Relaxed crystal structures

Ta4Mo3Ir (Im-3m), relaxed in PBEsol:
{"group": "Im-3m", "cell": {"a": 6.37}, "sites": [["Ir", "2a", 0, 0, 0], ["Mo", "6b", 0, 0.5, 0.5], ["Ta", "8c", 0.25, 0.25, 0.25]]}

Ta7Mo (Cmmm), relaxed in r2SCAN:
{"group": "Cmmm", "cell": {"a": 6.584, "b": 13.146, "c": 3.273}, "sites": [["Ta", "2a", 0, 0, 0], ["Ta", "4i", 0, 0.2455, 0], ["Ta", "8q", 0.2419, 0.378, 0.5], ["Mo", "2b", 0.5, 0, 0]]}

Ta7Mo (Im-3m), relaxed in r2SCAN:
{"group": "Im-3m", "cell": {"a": 6.562}, "sites": [["Mo", "2a", 0, 0, 0], ["Ta", "6b", 0, 0.5, 0.5], ["Ta", "8c", 0.25, 0.25, 0.25]]}
